Relaxed surfaces of Ga3Se6B (P31m)

Miller indices refer to the conventional cell with roughly a = 6.6 Å, c = 6.5 Å. A slab's termination, or an adsorbate's site, needn't be the most stable one. Unless it was free, the lattice is the bulk crystal's, which may come from another functional.

A (0001) slab (2 B, 6 Ga and 12 Se atoms), relaxed in r2SCAN+rVV10 with the first 10 atoms held:
20
Lattice="6.5162 0 0 -3.2581 5.6432 0 0 0 24.0771" pbc="T T F"
B 0 0 10.337
Se 1.986 0 10.427
Se -0.993 1.72 10.427
Se 2.265 3.923 10.427
Se 4.32 0 13.65
Se 1.098 1.902 13.65
Se -2.16 3.741 13.65
Ga 2.158 0 14.783
Ga -1.079 1.869 14.783
Ga 2.179 3.774 14.783
Se 4.321 0 6.972
Se 1.098 1.901 6.972
Se -2.16 3.742 6.972
Ga 2.159 0 8.109
Ga -1.08 1.87 8.109
Ga 2.179 3.773 8.109
B 0 0 17.006
Se 1.985 0 17.098
Se -0.993 1.719 17.098
Se 2.266 3.924 17.098

A (10-13) slab (5 B, 15 Ga and 30 Se atoms), relaxed in r2SCAN+rVV10 with the first 22 atoms held:
50
Lattice="6.5162 0 0 3.2581 18.2001 0 0 0 26.7705" pbc="T T F"
Se 1.098 4.462 11.113
Ga 2.179 6.619 11.479
Se 5.523 12.86 11.515
Se 4.32 2.693 11.811
Ga 5.437 4.847 12.178
Se 2.265 10.811 12.323
Se 1.098 0.923 12.509
Ga 2.158 3.108 12.864
B 3.258 9.178 12.871
Se 5.244 9.211 12.955
Se 7.614 17.412 13.184
Ga 5.437 1.369 13.55
Se 2.265 7.61 13.586
Se 4.32 15.643 13.882
Ga 5.437 17.798 14.249
Se 5.523 5.561 14.395
Se 7.614 13.874 14.58
B 6.516 3.928 14.943
Ga 8.674 16.059 14.936
Se 1.986 3.961 15.026
Se 4.356 12.163 15.256
Se 5.523 2.361 15.658
Se 7.666 15.002 6.837
Se 4.317 13.213 7.621
Ga 5.792 15.032 8.155
Se 7.634 11.452 8.364
Ga 8.653 13.722 8.61
Se 4.355 9.727 9.037
Ga 5.458 11.859 9.402
Se 7.585 7.954 9.734
Ga 2.171 10.119 10.107
Se 5.572 16.048 10.209
Se 4.36 6.185 10.433
Ga 5.426 8.367 10.797
B 6.563 14.397 10.818
Se 8.534 14.388 10.864
Ga 5.428 14.309 15.637
Se 7.55 10.369 15.936
Ga 8.71 12.567 16.315
Se 2.261 0.325 16.453
Se 4.37 8.535 16.575
Ga 5.369 10.668 17.01
B 6.514 16.893 17
Se 8.5 16.929 17.082
Ga 2.491 9.396 17.579
Se 5.53 15.328 17.724
Se 8.665 13.224 18.556
B 3.263 11.673 19.086
Se 5.225 11.803 19.063
Se 2.371 10.012 19.792

A (10-12) slab (4 B, 12 Ga and 24 Se atoms), relaxed in r2SCAN+rVV10 with the first 16 atoms held:
40
Lattice="6.5162 0 0 0 13.1154 0 0 0 27.383" pbc="T T F"
Se 1.098 2.1 11.782
Ga 2.158 4.313 11.788
Se 2.265 8.873 11.79
Se 4.356 0.517 12.719
Ga 5.437 2.705 12.74
Se 5.523 6.977 12.912
Ga 2.179 1.065 13.71
B 0 5.451 13.711
Se 1.062 11.995 13.688
Se 1.986 5.497 13.788
Se 5.523 4.017 14.664
Se 4.356 10.359 14.656
Ga 5.416 12.572 14.662
Se 1.098 8.776 15.593
Ga 2.179 10.964 15.614
Se 2.265 2.121 15.786
Se 4.399 10.241 6.83
Se 1.051 8.599 7.89
Ga 2.525 10.48 8.127
Ga 5.387 9.258 8.784
Se 4.369 6.98 8.903
Se 1.089 5.384 9.837
Ga 2.192 7.545 9.864
Se 2.31 11.812 9.992
Se 4.322 3.742 10.805
Ga 5.42 5.937 10.836
B 3.303 10.28 10.857
Se 5.273 10.281 10.902
B 3.265 0.597 16.578
Se 5.251 0.656 16.646
Se 4.292 7.113 16.551
Ga 5.454 9.341 16.58
Se 1.111 5.403 17.471
Se 2.284 12.279 17.531
Ga 2.111 7.577 17.563
Ga 5.75 6.413 18.328
Se 5.41 10.347 18.686
Se 1.97 9.024 19.412
B 0.008 8.899 19.455
Se 5.634 7.37 20.417
